Relaxed surfaces of Li2Si3TiAl2O12 (P21)

Miller indices refer to the conventional cell with roughly a = 7.6 Å, b = 9.2 Å, c = 7.6 Å, beta = 90.2°. A slab's termination, or an adsorbate's site, needn't be the most stable one. Unless it was free, the lattice is the bulk crystal's, which may come from another functional.

A (22-1) slab (16 Al, 16 Li, 96 O, 24 Si and 8 Ti atoms), relaxed in r2SCAN with the first 63 atoms held:
160
Lattice="12.0523 0 0 -4.8503 16.4196 0 0 0 25.5969" pbc="T T F"
Ti 0.224 2.074 10.714
Si 9.132 2.539 10.742
O 0.847 12.541 10.801
O 1.397 6.292 10.858
O 6.056 14.496 11.113
O 0.706 3.687 11.202
Al -2.548 10.066 11.221
O 3.269 15.34 11.229
Li 6.302 10.173 11.342
O 5.505 0.411 11.385
O 5.923 8.19 11.37
Si -0.63 12.586 11.48
Li 2.615 12.356 11.581
O 1.282 8.797 11.721
O -1.173 11.065 11.656
Si 4.602 4.354 11.756
O 5.657 5.588 11.897
O 8.065 10.744 11.924
O 0.667 0.887 12.026
Al 1.53 4.999 11.987
O -2.077 8.577 12.042
Si 9.62 6.993 12.054
Al 4.61 14.666 12.105
O 8.013 6.77 12.21
O 9.179 2.685 12.315
Si 6.402 6.972 12.331
O 5.218 3.057 12.513
O 3.193 4.749 12.461
Li -0.426 9.415 12.549
Li 7.046 15.496 12.451
Al 4.9 1.335 12.729
O 4.006 13.156 12.669
O 3.232 0.981 12.868
O -0.5 13.302 12.937
O 3.023 10.91 12.95
O 5.656 11.105 12.985
Si 1.73 0.67 13.253
O -1.664 6.298 13.312
Ti 2.154 9.335 13.256
O 5.277 15.605 13.42
Ti 7.42 11.345 13.473
Si 4.276 11.81 13.501
O 0.841 5.393 13.56
O -3.459 15.564 13.617
O 6.05 7.348 13.872
Al 9.498 2.918 13.98
O 3.263 8.192 13.988
O 7.902 12.959 13.961
O 5.917 1.043 14.129
Li 6.296 3.025 14.101
O 0.648 9.682 14.144
Si -0.636 5.438 14.239
Li 2.609 5.208 14.34
O 10.874 3.917 14.415
O 1.276 1.649 14.48
Si -0.255 13.626 14.515
O 8.059 3.596 14.683
Al -3.327 14.271 14.746
O 0.801 14.859 14.656
O 9.969 1.429 14.801
O 7.863 10.158 14.785
Si 4.763 16.265 14.813
Al 4.604 7.519 14.864
O 0.023 15.504 6.685
O 8.256 8.355 7.455
O -1.131 9.071 7.456
Ti 6.909 7.201 7.72
O 4.063 10.955 7.671
Ti 0.584 9.312 7.907
O 1.257 13.315 7.882
Si 0.23 14.557 7.937
O 3.201 2.494 8.06
Si -2.382 8.405 8.317
O -1.259 13.836 8.288
O -1.972 6.817 8.483
O 5.555 7.915 8.474
O 6.117 15.315 8.601
Li 11.133 0.623 8.66
O 0.848 10.754 8.693
O 7.533 6.004 8.815
Al 2.441 1.151 8.949
O 5.744 2.311 8.863
Li 7.341 2.896 8.981
O 0.755 1.531 9.102
Si 4.551 11.554 9.061
O 0.867 8.044 9.161
Al 1.615 12.312 9.206
O 5.728 12.685 9.169
O 0.87 15.468 9.22
Si 4.284 2.709 9.283
O -3.929 13.746 9.433
Si -2.385 14.242 9.401
O -2.31 15.859 9.385
Al 9.129 5.602 9.47
Si 6.475 14.099 9.526
O -2.631 9.334 9.605
Li -0.349 6.477 9.71
O 8.919 3.887 9.799
O 3.221 12.147 9.838
Al 4.912 8.601 9.97
O 5.116 10.31 10.001
O 7.962 1.537 10.219
O 4.329 4.13 10.169
O 3.318 8.04 10.2
O 3.489 1.664 10.304
O 10.528 1.861 10.258
Li -0.67 16.277 10.291
Ti 2.053 16.374 10.367
Si 1.805 7.798 10.518
O 10.118 6.126 10.815
O -1.716 13.557 10.757
O 3.176 16.046 15.022
Si 1.572 16.238 15.044
Li 7.147 8.417 15.136
O 4.351 11.924 15.108
Li -0.379 2.331 15.204
O -1.662 14.081 15.207
O 0.278 12.354 15.339
O 3.383 3.498 15.412
O 4.012 6.002 15.513
Al 0.039 10.633 15.494
O -1.623 10.192 15.577
O -0.548 6.13 15.707
Ti 2.475 1.944 15.852
O 5.265 8.57 16.132
Si 8.924 10.206 16.096
O 5.5 15.638 16.138
O 5.755 4.131 16.341
Si 4.241 4.608 16.306
O -4.077 14.632 16.312
Ti 7.639 4.108 16.402
O 3.277 0.485 16.458
Si 6.453 14.467 16.538
O 5.978 0.069 16.606
O 8.51 8.691 16.676
O 8.242 5.809 16.844
Al 4.223 12.39 16.802
O 0.94 10.264 16.948
Al -0.425 15.656 16.886
O 1.398 2.618 17.14
Al 9.149 7.183 17.144
O 1.073 7.603 17.143
Si 4.464 9.503 17.105
O 8.609 11.441 17.053
Li -1.836 13.026 17.081
Si -0.111 6.502 17.229
O 5.84 13.214 17.201
O 8.041 2.822 17.445
Li 1.117 13.13 17.378
Li 7.202 1.228 17.503
O 2.879 13.032 17.482
O 5.062 10.867 17.551
Li 6.905 11.642 17.628
Al 1.784 4.177 17.739
O 3.425 4.636 17.725
O 3.131 8.981 17.723
O -0.489 14.204 17.691
Si 1.442 9.041 17.832
O 0.488 5.207 17.986
O -1.414 7.099 17.952

A (231) slab (20 Al, 20 Li, 120 O, 30 Si and 10 Ti atoms), relaxed in r2SCAN with the first 75 atoms held:
200
Lattice="14.2765 0 0 -4.114 16.6367 0 0 0 26.0835" pbc="T T F"
O -0.149 15.677 10.941
O 8.161 1.573 11.08
Al 12.721 1.798 11.051
Li 7.987 5.762 11.145
O 4.564 8.89 11.103
O 6.805 12.934 11.22
O 1.642 14.002 11.221
O 8.716 11.065 11.346
Al 2.619 12.588 11.312
Si 5.49 13.879 11.323
O 9.32 4.245 11.378
Si 9.916 9.973 11.42
O -0.818 7.305 11.453
O 11.353 10.733 11.512
O 10.295 14.817 11.595
Li 2.973 7.899 11.791
Si -1.71 11.771 11.836
O 4.24 12.979 11.837
Si 1.094 15.324 11.948
O 2.436 1.269 12.044
O 11.45 5.663 12.027
O 1.345 9.077 11.983
O 2.13 16.503 12.131
O 5.147 3.94 12.17
Li 0.152 3.312 12.292
O 5.79 15.071 12.393
O -0.47 10.96 12.515
Al 7.448 1.004 12.561
Si 10.032 5.082 12.592
O 2.144 11.513 12.625
Li 8.038 12.478 12.619
O 8.97 6.276 12.735
O 13.068 1.894 12.762
O 6.977 8.12 12.84
Ti 5.327 8.709 12.774
O 9.728 9.077 12.763
Ti -1.363 6.394 12.884
Si 1.007 10.382 12.89
O -2.205 12.919 12.87
Al 10.77 14.094 13.071
O -0.142 5.086 13.239
O 4.055 7.619 13.379
Al 8.614 7.844 13.35
Li 3.88 11.808 13.444
O 0.458 14.936 13.401
O 6.812 2.343 13.519
O 1.649 3.411 13.52
O 8.723 0.474 13.645
Al 2.626 1.997 13.611
Si 5.497 3.288 13.622
O 5.213 10.291 13.676
Si 5.809 16.019 13.719
O 11.36 0.142 13.81
O 9.352 13.351 13.752
O 10.302 4.226 13.894
Si 12.574 1.18 14.134
O 4.247 2.388 14.136
Li -1.134 13.945 14.089
Si 1.101 4.733 14.246
O -1.67 7.315 14.343
O 7.343 11.709 14.326
O -2.762 15.123 14.282
O 2.138 5.912 14.43
O 1.04 9.986 14.469
Li 10.322 9.358 14.591
O 5.797 4.481 14.692
O 13.813 0.369 14.814
O 2.152 0.922 14.924
Li 8.045 1.887 14.918
Al 3.341 7.05 14.86
Si 5.925 11.128 14.891
O 4.863 12.322 15.034
O 8.962 7.94 15.061
Ti 1.22 14.755 15.073
O 5.621 15.123 15.062
O 10.036 5.189 7.267
O 4.581 15.167 7.386
O 1.605 10.755 7.517
Li 3.228 16.347 7.502
O 7.218 5.422 7.612
O 9.231 8.358 7.635
Li 3.985 7.749 7.786
O 6.994 13.996 7.906
O 6.041 0.81 8.033
O 0.217 2.696 8.036
O -1.043 11.168 7.999
O 10.743 12.844 8.047
Si 8.681 5.028 8.137
Al 11.482 5.552 8.074
O 4.56 12.578 8.061
Ti 8.997 13.285 8.117
O 3.058 6.327 8.19
Si 5.37 14.068 8.174
Li 1.401 1.383 8.253
Si 0.274 10.403 8.314
Ti 3.27 11.327 8.32
O -0.88 14.032 8.314
O 4.075 9.696 8.595
Al -1.852 12.65 8.629
O 12.858 4.829 8.715
Al 5.01 1.789 8.865
O 8.798 3.601 8.861
Al 6.729 6.455 8.936
O 5.822 7.912 8.869
O 8.364 11.881 8.853
O 11.178 6.96 9.022
Si 9.738 7.801 8.987
Si -0.112 3.807 9.092
O 3.342 1.343 9.214
O 9.203 14.737 9.223
O 0.243 9.205 9.331
Li 7.401 15.46 9.253
O 1.119 4.826 9.415
O 8.634 6.426 9.359
Si 2.415 5.814 9.528
O 5.316 3.265 9.627
Si 5.256 9.222 9.634
O 2.507 11.726 9.829
O 5.302 14.49 9.832
O -2.989 16.439 9.759
O 6.295 10.36 9.946
Li -0.011 14.017 9.905
O 9.82 8.851 10.237
Li 12.308 6.286 10.338
Al 7.441 11.566 10.27
Si 9.933 15.695 10.315
Ti 9.357 2.689 10.397
O 6.207 5.603 10.385
O -1.346 12.442 10.407
O 12.902 0.161 10.527
Ti 2.707 0.338 10.548
O -0.527 3.124 10.542
O 3.547 5.084 10.495
O 1.878 7.054 10.469
O 11.039 2.145 10.582
Si 5.033 4.475 10.631
Al 0.58 8.155 10.711
Ti 8.892 12.362 15.077
Si -3.116 16.436 15.137
O 12.064 2.305 15.203
O 10.378 11.265 15.201
Al 10.616 3.291 15.334
O 2.843 14.094 15.411
Li 3.942 1.065 15.654
O 0.522 4.329 15.708
O -0.045 13.61 15.666
Al 4.579 13.898 15.698
O 5.031 6.901 15.768
O 2.619 8.277 15.818
Si 5.926 5.499 15.925
Al -1.509 8.165 15.932
Si 1.395 9.292 15.869
O 7.412 0.623 15.984
O 7.492 5.907 15.985
O 9.305 2.519 16.206
O 6.093 10.126 16.154
O 11.491 9.333 16.297
O 1.019 16.151 16.314
Si 8.336 7.23 16.368
O 8.492 13.433 16.434
Li 13.198 3.653 16.549
O 11.249 4.522 16.513
O 0.038 8.682 16.459
Si 11.089 10.88 16.641
Li 6.616 15.273 16.718
O -3.213 15.864 16.735
Si 11.072 6.002 16.931
Al 5.599 8.496 16.885
O 1.967 10.488 16.86
Si 6.144 0.644 17.003
O 5.099 1.902 16.974
O -1.88 11.755 16.99
O 12.353 6.876 17.149
O 9.668 6.661 17.208
O 7.38 8.186 17.231
Al -0.597 12.935 17.202
Ti 8.702 1.126 17.33
O 5.43 4.75 17.258
O 5.4 13.809 17.282
Al 4.419 3.397 17.417
Ti 1.289 4.594 17.457
O 9.956 0.067 17.618
Li 7.503 10.147 17.648
O 2.787 3.462 17.738
O 9.796 11.185 17.665
Si 2.292 11.781 17.676
Si -3.027 14.643 17.731
O 1.611 6.279 17.8
Li 3 7.604 17.893
O 0.976 12.588 18.018
Al 8.84 12.672 17.968
O -1.548 14.215 18.005
O 4.516 8.537 18.128
O 3.774 12.063 18.141
O -0.273 4.393 18.214
Li -0.247 6.35 18.244
O 7.036 0.733 18.354
O 7.136 12.121 18.408
Si 5.514 12.693 18.435
O 10.052 13.939 18.472
